Relaxed surfaces of ScNiGa5 (P4/mmm)

Miller indices refer to the conventional cell with roughly a = 4.1 Å, c = 6.5 Å. A slab's termination, or an adsorbate's site, needn't be the most stable one. Unless it was free, the lattice is the bulk crystal's, which may come from another functional.

A (112) slab with H added as an adsorbate (20 Ga, 1 H, 4 Ni and 4 Sc atoms), relaxed in RPBE with the first 14 atoms held:
29
Lattice="5.9955 0 0 0 8.9627 0 0 0 22.0248" pbc="T T F"
Ga 1.482 2.372 6.033
Ga 4.514 2.372 6.033
Ga 2.998 4.941 6.195
Ga 1.496 7.455 6.37
Ga 4.5 7.455 6.37
Ni 2.998 0.505 6.534
Sc 0 4.901 6.484
Ga 1.47 0.398 8.366
Ga 4.525 0.398 8.366
Ga 0 2.964 8.629
Ni 0 7.408 8.721
Sc 2.998 2.915 8.758
Ga 1.568 5.5 8.773
Ga 4.428 5.5 8.773
Ga 1.437 7.344 10.739
Sc 5.989 0.948 10.782
Ni 2.991 5.405 10.807
Ga 4.57 7.308 10.769
Ga 2.997 0.885 10.854
Ga 1.528 3.44 11.152
Ga 4.496 3.49 11.182
Sc 2.963 7.921 13.047
Ni 0.026 3.308 13.057
Ga 1.489 5.405 13.084
Ga 4.454 5.351 13.234
Ga 4.401 1.449 13.414
Ga 5.942 7.867 13.359
Ga 1.492 1.379 13.483
H 0.798 2.906 14.385

A (112) slab with OH added as an adsorbate (20 Ga, 1 H, 4 Ni, 1 O and 4 Sc atoms), relaxed in RPBE with the first 14 atoms held:
30
Lattice="5.9955 0 0 0 8.9627 0 0 0 22.0248" pbc="T T F"
Ga 1.482 2.372 6.033
Ga 4.514 2.372 6.033
Ga 2.998 4.941 6.195
Ga 1.496 7.455 6.37
Ga 4.5 7.455 6.37
Ni 2.998 0.505 6.534
Sc 0 4.901 6.484
Ga 1.47 0.398 8.366
Ga 4.525 0.398 8.366
Ga 0 2.964 8.629
Ni 0 7.408 8.721
Sc 2.998 2.915 8.758
Ga 1.568 5.5 8.773
Ga 4.428 5.5 8.773
Ga 4.437 7.388 10.668
Ni 2.988 5.424 10.798
Ga 1.349 7.302 10.828
Sc 0.019 0.945 10.857
Ga 3.007 0.889 10.882
Ga 1.424 3.513 11.012
Ga 4.422 3.468 11.19
Ni 0.005 3.442 12.971
Ga 1.736 5.151 13.111
Ga 4.59 5.5 13.115
Sc 2.851 7.943 13.174
Ga 5.736 8.066 13.283
Ga 1.713 1.821 13.364
Ga 4.474 1.587 13.551
O 1.332 7.979 14.644
H 1.212 7.241 15.266

A (112) slab (20 Ga, 4 Ni and 4 Sc atoms), relaxed in RPBE with the first 14 atoms held:
28
Lattice="5.9955 0 0 0 8.9627 0 0 0 22.0248" pbc="T T F"
Ga 1.482 2.372 6.033
Ga 4.514 2.372 6.033
Ga 2.998 4.941 6.195
Ga 1.496 7.455 6.37
Ga 4.5 7.455 6.37
Ni 2.998 0.505 6.534
Sc 0 4.901 6.484
Ga 1.47 0.398 8.366
Ga 4.525 0.398 8.366
Ga 0 2.964 8.629
Ni 0 7.408 8.721
Sc 2.998 2.915 8.758
Ga 1.568 5.5 8.773
Ga 4.428 5.5 8.773
Sc 5.995 0.956 10.766
Ni 2.997 5.429 10.807
Ga 1.429 7.341 10.756
Ga 4.557 7.344 10.752
Ga 2.995 0.914 10.903
Ga 1.53 3.475 11.161
Ga 4.471 3.483 11.159
Ni 0.002 3.364 12.987
Sc 2.993 7.932 13.054
Ga 1.503 5.38 13.157
Ga 4.486 5.379 13.157
Ga 5.987 7.892 13.344
Ga 1.508 1.482 13.505
Ga 4.477 1.493 13.491
